Relaxed structures: P-4m2 AlInAs2(112) [zincblende (110)] on C2/c Al2Ge2O7(110)

2 cells of AlInAs2(112) on 2 of Al2Ge2O7(110), with [02-1] along [1-12]; the film is strained by +4.8% and −2.9% in the plane and −0.9% along its normal. The learned potential PET-MAD placed the film on the substrate, for up to three pairs of terminations. DFT then relaxed up to 6 Å on each side of the interface, with the rest of the substrate held and the rest of the film rigid, and the same atoms of each slab alone.

The interface (54 Al, 44 As, 32 Ge, 22 In and 112 O atoms), relaxed in r2SCAN+rVV10:
264
Lattice="-2.9572 9.4292 0 -10.4957 0 0 0 0 56" pbc="T T F"
O -6.694 3.613 6.838
O -1.446 3.613 6.838
O -6.44 0.618 7.527
O -1.192 0.618 7.527
Ge -7.13 2.161 7.641
Ge -1.882 2.161 7.641
O -8.848 2.115 7.916
O -3.601 2.115 7.916
Al -11.376 4.577 8.192
Al -6.128 4.577 8.192
O -9.766 5.119 8.159
O -4.518 5.119 8.159
O -7.94 7.618 8.838
O -2.692 7.618 8.838
O -10.373 7.612 8.898
O -5.125 7.612 8.898
Al -9.197 8.983 8.936
Al -3.949 8.983 8.936
O -11.299 2.892 9.225
O -6.051 2.892 9.225
Ge -8.973 6.212 9.249
Ge -3.726 6.212 9.249
O -7.35 5.049 9.388
O -2.102 5.049 9.388
Ge -9.647 2.067 9.479
Ge -4.399 2.067 9.479
O -10.021 0.38 9.755
O -4.773 0.38 9.755
Al -11.757 8.327 9.799
Al -6.51 8.327 9.799
O -7.446 0.249 10.207
O -2.198 0.249 10.207
O -8.786 2.976 10.622
O -3.538 2.976 10.622
Al -7.179 3.669 10.675
Al -1.932 3.669 10.675
O -9.349 5.996 10.963
O -4.101 5.996 10.963
O -11.896 7.479 11.305
O -6.648 7.479 11.305
O -6.387 2.292 11.788
O -1.139 2.292 11.788
Ge -10.847 6.246 11.84
Ge -5.599 6.246 11.84
Ge -7.071 0.651 11.893
Ge -1.823 0.651 11.893
O -11.626 4.652 11.96
O -6.378 4.652 11.96
O -8.984 8.917 12.583
O -3.736 8.917 12.583
O -8.593 0.866 12.712
O -3.345 0.866 12.712
Al -10.93 3.299 13.139
Al -5.682 3.299 13.139
O -9.354 4.014 13.271
O -4.106 4.014 13.271
O -10.441 6.756 13.477
O -5.194 6.756 13.477
Al -8.915 7.802 13.911
Al -3.667 7.802 13.911
O -7.824 6.352 14.07
O -2.577 6.352 14.07
O -10.661 1.816 14.298
O -5.413 1.816 14.298
Ge -9.188 0.838 14.352
Ge -3.941 0.838 14.352
Ge -8.306 4.687 14.438
Ge -3.058 4.687 14.438
O -6.834 3.709 14.491
O -1.586 3.709 14.491
O -12.627 8.601 14.72
O -7.379 8.601 14.72
Al -11.537 7.152 14.878
Al -6.289 7.152 14.878
O -10.01 8.198 15.313
O -4.762 8.198 15.313
O -8.141 1.51 15.519
O -2.893 1.51 15.519
Al -6.564 2.226 15.65
Al -1.316 2.226 15.65
O -8.901 4.659 16.078
O -3.654 4.659 16.078
O -11.467 6.037 16.207
O -6.22 6.037 16.207
O -5.869 0.885 16.82
O -0.622 0.885 16.82
Ge -10.435 4.859 16.885
Ge -5.187 4.859 16.885
Ge -9.579 8.714 16.948
Ge -4.331 8.714 16.948
O -11.187 3.259 17.013
O -5.939 3.259 17.013
O -8.546 7.536 17.626
O -3.299 7.536 17.626
O -11.113 8.914 17.756
O -5.865 8.914 17.756
Al -10.493 1.917 18.183
Al -5.245 1.917 18.183
O -8.916 2.633 18.315
O -3.668 2.633 18.315
O -10.004 5.375 18.521
O -4.756 5.375 18.521
Al -8.477 6.421 18.955
Al -3.229 6.421 18.955
O -7.387 4.971 19.114
O -2.139 4.971 19.114
O -10.223 0.435 19.342
O -4.975 0.435 19.342
Ge -11.708 8.886 19.396
Ge -6.46 8.886 19.396
O -6.396 2.327 19.535
O -1.148 2.327 19.535
Ge -7.868 3.305 19.482
Ge -2.62 3.305 19.482
O -12.19 7.22 19.764
O -6.942 7.22 19.764
Al -11.099 5.771 19.922
Al -5.851 5.771 19.922
O -9.572 6.817 20.357
O -4.325 6.817 20.357
O -7.703 0.129 20.563
O -2.455 0.129 20.563
Al -6.126 0.845 20.694
Al -0.879 0.845 20.694
O -8.464 3.278 21.122
O -3.216 3.278 21.122
O -11.03 4.655 21.251
O -5.782 4.655 21.251
Ge -9.988 3.49 21.944
Ge -4.753 3.481 21.923
O -8.393 8.919 21.9
O -3.187 8.914 21.891
O -10.736 1.883 22.034
O -5.481 1.869 22.042
Ge -9.175 7.329 22.007
Ge -3.993 7.341 22.009
O -5.603 7.521 22.673
O -10.755 7.558 22.713
O -3.028 6.205 22.835
O -8.232 6.216 22.89
Al -10.03 0.552 23.177
Al -4.762 0.551 23.216
O -8.438 1.259 23.171
O -3.177 1.219 23.362
O -9.562 3.948 23.595
O -4.397 3.96 23.572
O -1.699 3.563 24.099
Al -2.831 4.984 24.068
Al -8.142 5.091 24.246
O -7.002 3.621 24.263
Ge -7.477 1.938 24.392
Ge -11.248 7.421 24.377
Ge -6.033 7.489 24.366
O -12.607 8.545 24.435
O -5.969 1.006 24.513
O -0.711 0.974 24.532
O -7.439 8.542 24.512
Ge -2.216 1.948 24.575
O -11.746 5.783 24.749
O -6.502 5.874 24.881
Al -10.661 4.301 25.002
Al -5.456 4.389 25.035
O -4.699 7.981 25.306
O -10.095 7.944 25.531
O -3.772 4.959 25.601
Al -8.768 9.031 25.637
Al -3.369 9.005 25.602
O -9.221 5.237 25.677
O -8.101 1.599 25.974
O -2.983 2.065 26.157
O -10.733 2.985 26.2
O -5.566 3.616 26.638
Ge -9.48 2.055 26.972
O -10.154 0.276 27.1
Ge -3.505 3.812 27.051
O -8.475 9.277 27.278
In -9.726 5.785 27.794
As -12.304 6.1 28.062
Al -6.152 3.274 28.244
As -4.96 8.003 28.21
In -2.751 0.999 28.452
Al -13.077 8.432 28.509
As -5.357 0.975 28.641
As -8.586 3.505 28.628
As -5.064 4.592 30.123
Al -2.514 4.89 30.165
As -8.673 6.883 30.221
As -1.867 2.494 30.413
In -6.041 7.048 30.354
As -11.804 9.385 30.365
Al -9.319 9.214 30.507
In -9.77 2.344 30.679
As -5.29 1.083 32.327
In -6.095 3.565 32.335
As -12.043 5.791 32.286
Al -2.78 1.198 32.389
Al -9.529 5.912 32.357
In -12.945 8.22 32.429
As -5.091 8.254 32.494
As -8.741 3.622 32.639
As -1.75 2.282 34.377
As -8.477 6.997 34.377
In -6.388 0.014 34.452
Al -9.732 2.358 34.473
In -2.619 4.729 34.452
Al -5.963 7.072 34.473
As -9.041 0.013 34.552
As -5.272 4.728 34.552
As -8.692 3.47 36.436
As -4.923 8.184 36.436
In -2.835 1.202 36.512
Al -6.178 3.545 36.533
In -9.561 5.917 36.512
Al -12.905 8.26 36.533
As -5.487 1.201 36.611
As -12.214 5.915 36.611
As -5.139 4.657 38.496
As -11.865 9.372 38.496
Al -6.394 0.018 38.592
In -9.777 2.389 38.571
Al -2.624 4.733 38.592
In -6.007 7.104 38.571
As -1.933 2.388 38.671
As -8.66 7.103 38.671
As -5.354 1.13 40.555
In -6.223 3.577 40.631
As -12.081 5.845 40.555
In -12.949 8.291 40.631
Al -2.84 1.206 40.652
As -8.875 3.575 40.73
Al -9.566 5.92 40.652
As -5.106 8.29 40.73
As -1.8 2.317 42.615
As -8.527 7.032 42.615
In -6.438 0.05 42.69
Al -9.782 2.393 42.711
In -2.669 4.764 42.69
Al -6.013 7.107 42.711
As -9.091 0.048 42.79
As -5.322 4.763 42.79
In -2.901 1.22 44.721
As -8.771 3.473 44.701
Al -6.249 3.576 44.743
In -9.627 5.934 44.721
As -5.002 8.188 44.701
Al -12.975 8.291 44.743
As -5.558 1.225 44.862
As -12.284 5.94 44.862
As -5.185 4.699 46.702
As -11.911 9.414 46.702
Al -6.44 0.034 46.883
In -9.819 2.436 46.929
As -1.985 2.414 46.892
Al -2.671 4.748 46.883
As -8.712 7.129 46.892
In -6.05 7.151 46.929
Al -3.189 0.899 48.367
In -6.501 3.256 48.401
Al -9.915 5.614 48.367
In -2.731 7.97 48.401
As -5.541 0.928 48.999
As -1.772 5.642 48.999
As -8.971 3.555 49.184
As -5.202 8.27 49.184

The strained slab of P-4m2 AlInAs2(112) [zincblende (110)] alone (22 Al, 44 As and 22 In atoms), relaxed in r2SCAN+rVV10:
88
Lattice="-2.9572 9.4292 0 -10.4957 0 0 0 0 34.56" pbc="T T F"
As -8.699 3.381 6.683
As -4.929 8.095 6.683
As -5.665 0.965 6.838
As -1.896 5.679 6.838
In -3.128 0.854 7.426
In -9.855 5.568 7.426
Al -6.421 3.153 7.511
Al -2.652 7.868 7.51
In -9.754 2.361 8.901
In -5.985 7.075 8.901
As -5.118 4.618 8.955
Al -2.602 4.703 8.987
As -11.844 9.333 8.955
Al -9.328 9.417 8.987
As -1.91 2.363 9.156
As -8.636 7.077 9.156
As -5.351 1.087 10.996
As -12.077 5.801 10.996
Al -2.831 1.156 11.128
As -8.896 3.508 11.148
In -6.243 3.539 11.106
Al -9.558 5.871 11.128
As -5.127 8.223 11.148
In -12.97 8.254 11.106
In -6.428 0.011 13.141
As -1.79 2.278 13.066
In -2.659 4.725 13.141
As -8.517 6.993 13.066
As -9.081 0.009 13.241
Al -9.771 2.354 13.162
As -5.311 4.724 13.241
Al -6.002 7.069 13.162
As -8.732 3.466 15.125
As -4.963 8.18 15.125
In -2.874 1.198 15.201
Al -6.218 3.541 15.222
In -9.601 5.912 15.201
Al -12.944 8.256 15.222
As -5.527 1.197 15.3
As -12.253 5.911 15.3
As -5.178 4.653 17.184
As -11.905 9.368 17.184
Al -6.433 0.014 17.281
In -9.816 2.385 17.26
Al -2.664 4.729 17.281
In -6.047 7.1 17.26
As -1.973 2.384 17.36
As -8.7 7.099 17.36
As -5.394 1.126 19.244
As -12.12 5.84 19.244
Al -2.88 1.202 19.341
In -6.263 3.573 19.32
Al -9.606 5.916 19.341
In -12.989 8.287 19.32
As -8.915 3.571 19.419
As -5.146 8.286 19.419
As -1.84 2.313 21.303
As -8.567 7.028 21.303
In -6.478 0.045 21.379
Al -9.822 2.389 21.4
In -2.709 4.76 21.379
Al -6.052 7.104 21.4
As -9.131 0.044 21.479
As -5.361 4.759 21.479
In -2.941 1.216 23.41
As -8.811 3.469 23.39
Al -6.288 3.572 23.432
In -9.667 5.93 23.41
As -5.042 8.184 23.39
Al -13.015 8.287 23.432
As -5.597 1.221 23.551
As -12.324 5.936 23.551
As -5.224 4.695 25.39
As -11.951 9.41 25.39
Al -6.48 0.03 25.572
In -9.859 2.432 25.618
As -2.025 2.41 25.581
Al -2.711 4.744 25.572
As -8.752 7.125 25.581
In -6.089 7.147 25.618
Al -3.229 0.895 27.056
In -6.54 3.252 27.09
Al -9.955 5.61 27.056
In -2.771 7.966 27.09
As -5.581 0.924 27.688
As -1.812 5.638 27.688
As -9.011 3.551 27.873
As -5.242 8.266 27.873
